Relaxed structures: Fm-3m Au(111) on C2/c SnNb2O6(11-1)

9 cells of Au(111) on 1 of SnNb2O6(11-1), with [2-31] along [011]; the film is strained by +1.8% and −4.1% in the plane and +1.5% along its normal. The learned potential PET-MAD placed the film on the substrate, for up to three pairs of terminations. DFT then relaxed up to 6 Å on each side of the interface, with the rest of the substrate held and the rest of the film rigid, and the same atoms of each slab alone.

The interface (45 Au, 24 Nb, 72 O and 12 Sn atoms), relaxed in r2SCAN+rVV10:
153
Lattice="7.3882 0 0 -1.7219 8.713 0 0 0 48" pbc="T T F"
Sn -0.903 4.813 7.397
O -0.806 8.339 7.425
O 4.876 6.209 7.511
O 2.585 7.841 7.765
Nb 4.706 7.953 8.128
O 1.291 2.57 8.188
O 5.897 1.184 8.347
Nb 0.805 7.885 8.338
O 0.301 6.143 8.738
O 6.212 3.95 9.28
O 3.725 2.637 9.642
O 2.453 0.319 9.775
Nb 5.522 2.262 9.848
Nb 1.726 2.379 9.845
O 5.07 7.7 9.858
O 0.036 1.558 10.599
O 1.549 4.149 10.555
Sn -0.123 5.369 10.86
Sn 3.431 5.429 10.931
O 4.991 0.598 11.087
O 1.771 6.84 11.11
O 5.578 3.132 11.784
Nb 1.588 8.614 11.787
Nb 5.211 8.636 11.83
O 2.569 1.821 12.016
O -0.411 8.165 12.014
O 4.385 7.05 12.433
O 3.139 4.581 12.881
O 0.521 3.438 13.276
O 6.696 1.047 13.367
Nb 2.297 3.017 13.507
Nb 5.927 3.032 13.579
O 1.971 8.464 13.557
O 5.735 4.829 14.107
O 4.233 2.294 14.217
Sn 4.054 6.152 14.406
Sn 0.256 6.175 14.521
O 1.798 1.319 14.71
O -1.426 7.497 14.82
Nb 0.105 0.582 15.347
Nb 3.734 0.596 15.42
O 2.338 3.862 15.37
O 6.723 2.566 15.56
O 5.511 0.176 15.651
O 1.17 7.746 16.046
O -0.079 5.309 16.472
O 4.69 4.166 16.867
O 3.478 1.775 16.957
O 0.475 0.48 17.147
Nb 6.467 3.746 17.098
Nb 2.708 3.76 17.17
O 2.517 5.558 17.697
O 1.015 3.022 17.807
Sn 0.835 6.88 17.996
Sn 4.425 6.903 18.111
O 5.968 2.048 18.3
O 2.744 8.226 18.411
Nb 4.274 1.31 18.938
Nb 0.515 1.325 19.01
O -0.881 4.591 18.96
O 2.292 0.904 19.241
O 3.505 3.295 19.151
O 5.34 8.474 19.636
O 4.09 6.038 20.062
O 0.259 2.504 20.547
O 1.472 4.894 20.457
O 4.645 1.208 20.737
Nb 3.248 4.474 20.688
Nb -0.51 4.489 20.76
O -0.702 6.286 21.287
O 5.184 3.751 21.398
Sn 5.005 7.609 21.586
Sn 1.207 7.632 21.702
O 2.749 2.776 21.89
O 1.247 0.241 22.001
Nb 1.056 2.039 22.528
Nb 4.685 2.053 22.6
O 3.289 5.319 22.55
O 0.286 4.024 22.741
O 6.462 1.633 22.831
O 3.846 0.471 23.206
O 0.886 6.73 23.638
O 4.417 3.247 24.106
O 5.657 5.628 24.099
O 1.407 1.927 24.322
Nb 0.043 5.161 24.286
Nb 3.681 5.162 24.322
O 1.996 4.445 24.984
O 3.482 6.959 24.962
Sn 1.795 8.342 25.162
Sn 5.311 8.361 25.2
O -0.468 3.527 25.503
O 5.421 0.93 25.553
O 0.257 6.102 26.13
Nb 1.487 2.817 26.229
Nb 5.264 2.689 26.285
O 4.48 4.751 26.405
O 3.27 2.401 26.488
O 0.673 1.17 26.82
O 4.941 7.604 27.359
O 1.139 3.938 27.668
Nb 0.625 5.905 27.893
Nb 4.457 5.88 27.87
O 5.707 2.474 27.954
O 2.594 6.096 28.16
O 0.267 7.701 28.379
O 6.214 5.375 28.475
Sn 0.406 0.271 28.603
Au 0.933 1.704 30.834
Au 5.613 2.652 30.809
Au 2.981 3.569 30.755
Au 4.981 5.502 30.829
Au 4.475 8.422 30.809
Au 3.566 0.699 30.878
Au 0.351 4.546 30.903
Au 2.403 6.491 30.903
Au -0.216 7.389 31.045
Au 0.495 0.072 33.314
Au 5.235 1.02 33.262
Au 2.56 2.005 33.283
Au -0.102 2.943 33.267
Au 4.647 3.914 33.289
Au 2.007 4.885 33.315
Au -0.676 5.83 33.322
Au 4.091 6.849 33.286
Au 1.435 7.806 33.334
Au 2.141 0.411 35.693
Au 6.875 1.379 35.693
Au 4.221 2.347 35.693
Au 1.567 3.315 35.693
Au 6.302 4.284 35.693
Au 3.648 5.252 35.693
Au 0.993 6.22 35.693
Au 5.728 7.188 35.693
Au 3.074 8.156 35.693
Au 3.725 0.732 38.102
Au 1.071 1.7 38.102
Au 5.805 2.668 38.102
Au 3.151 3.637 38.102
Au 0.497 4.605 38.102
Au 5.231 5.573 38.102
Au 2.577 6.541 38.102
Au -0.077 7.509 38.102
Au 4.657 8.477 38.102
Au 0.582 0.092 40.575
Au 5.317 1.06 40.575
Au 2.662 2.028 40.575
Au 0.008 2.997 40.575
Au 4.742 3.965 40.575
Au 2.088 4.933 40.575
Au -0.566 5.901 40.575
Au 4.168 6.869 40.575
Au 1.514 7.837 40.575

The slab of C2/c SnNb2O6(11-1) alone (24 Nb, 72 O and 12 Sn atoms), relaxed in r2SCAN+rVV10:
108
Lattice="7.3882 0 0 -1.7219 8.713 0 0 0 34.56" pbc="T T F"
Sn -0.903 4.813 6.617
O -0.806 8.339 6.645
O 4.876 6.209 6.731
O 2.585 7.841 6.985
Nb 4.706 7.953 7.347
O 1.291 2.57 7.407
O 5.897 1.184 7.567
Nb 0.805 7.885 7.557
O 0.301 6.143 7.957
O 6.212 3.95 8.5
O 3.725 2.637 8.862
O 2.453 0.319 8.995
Nb 5.522 2.262 9.068
Nb 1.726 2.379 9.064
O 5.07 7.7 9.077
O 0.036 1.558 9.819
O 1.549 4.149 9.775
Sn -0.123 5.369 10.079
Sn 3.431 5.429 10.15
O 4.991 0.598 10.307
O 1.771 6.84 10.329
O 5.578 3.132 11.004
Nb 1.588 8.614 11.007
Nb 5.211 8.636 11.05
O 2.569 1.821 11.236
O -0.411 8.165 11.233
O 4.385 7.05 11.653
O 3.139 4.581 12.101
O 0.521 3.438 12.496
O 6.696 1.047 12.586
Nb 2.297 3.017 12.727
Nb 5.927 3.032 12.799
O 1.971 8.464 12.777
O 5.735 4.829 13.326
O 4.233 2.294 13.437
Sn 4.054 6.152 13.625
Sn 0.256 6.175 13.741
O 1.798 1.319 13.93
O -1.426 7.497 14.04
Nb 0.105 0.582 14.567
Nb 3.734 0.596 14.64
O 2.338 3.862 14.59
O 6.723 2.566 14.78
O 5.511 0.176 14.87
O 1.17 7.746 15.265
O -0.079 5.309 15.691
O 4.69 4.166 16.086
O 3.478 1.775 16.177
Nb 6.467 3.746 16.317
O 0.475 0.48 16.367
Nb 2.708 3.76 16.39
O 2.517 5.558 16.917
O 1.015 3.022 17.027
Sn 0.835 6.88 17.216
Sn 4.425 6.903 17.331
O 5.968 2.048 17.52
O 2.744 8.226 17.631
Nb 0.515 1.325 18.23
Nb 4.274 1.31 18.158
O -0.881 4.591 18.18
O 3.505 3.295 18.37
O 2.292 0.904 18.461
O 5.34 8.474 18.856
O 4.09 6.038 19.282
O 1.472 4.894 19.677
O 0.259 2.504 19.767
Nb 3.248 4.474 19.908
O 4.645 1.208 19.957
Nb -0.51 4.489 19.98
O -0.702 6.286 20.507
O 5.184 3.751 20.617
Sn 5.005 7.609 20.806
Sn 1.207 7.632 20.922
O 2.749 2.776 21.11
O 1.247 0.241 21.221
Nb 1.056 2.039 21.748
Nb 4.685 2.053 21.82
O 3.289 5.319 21.77
O 0.286 4.024 21.961
O 6.462 1.633 22.051
O 3.846 0.468 22.429
O 0.962 6.734 22.883
O 5.646 5.659 23.213
O 4.382 3.25 23.309
Nb 3.693 5.125 23.547
Nb 0.014 5.198 23.503
O 1.371 1.917 23.557
O 1.959 4.454 24.206
Sn 1.823 8.337 24.406
Sn 5.529 8.622 24.532
O 5.444 1.022 24.622
O 3.509 6.786 24.589
O -0.489 3.567 24.728
O 0.091 6.205 25.331
O 4.489 4.63 25.433
Nb 5.233 2.713 25.456
Nb 1.501 2.911 25.488
O 3.274 2.378 25.709
O 0.692 1.256 26.031
Nb 4.223 6.174 26.589
O 4.753 8.013 26.596
O 1.066 3.913 26.973
O 5.768 2.296 27.12
Nb 0.28 5.87 27.139
O 2.626 5.995 27.343
O 5.779 5.57 27.57
Sn 7.171 0.841 27.893
O 0.402 7.426 27.891

The strained slab of Fm-3m Au(111) alone (45 Au atoms), relaxed in r2SCAN+rVV10:
45
Lattice="7.3882 0 0 -1.7219 8.713 0 0 0 23.04" pbc="T T F"
Au 3.435 0.664 6.688
Au 0.781 1.633 6.688
Au 5.516 2.601 6.688
Au 2.862 3.569 6.688
Au 0.209 4.537 6.689
Au 4.941 5.506 6.689
Au 2.288 6.473 6.681
Au -0.365 7.441 6.689
Au 4.367 8.408 6.69
Au 0.365 0.039 9.129
Au 5.098 1.006 9.13
Au 2.444 1.975 9.13
Au -0.21 2.943 9.13
Au 4.524 3.912 9.129
Au 1.871 4.88 9.129
Au -0.783 5.847 9.13
Au 3.951 6.815 9.13
Au 1.298 7.782 9.128
Au 2.018 0.383 11.532
Au 6.752 1.351 11.532
Au 4.098 2.319 11.532
Au 1.444 3.287 11.532
Au 6.178 4.255 11.532
Au 3.524 5.224 11.532
Au 0.87 6.192 11.532
Au 5.604 7.16 11.532
Au 2.95 8.128 11.532
Au 3.602 0.704 13.941
Au 0.948 1.672 13.941
Au 5.682 2.64 13.941
Au 3.028 3.608 13.941
Au 0.374 4.577 13.941
Au 5.108 5.545 13.941
Au 2.454 6.513 13.941
Au -0.2 7.481 13.941
Au 4.534 8.449 13.941
Au 0.459 0.064 16.414
Au 5.193 1.032 16.414
Au 2.539 2 16.414
Au -0.115 2.968 16.414
Au 4.619 3.936 16.414
Au 1.965 4.905 16.414
Au -0.689 5.873 16.414
Au 4.045 6.841 16.414
Au 1.391 7.809 16.414
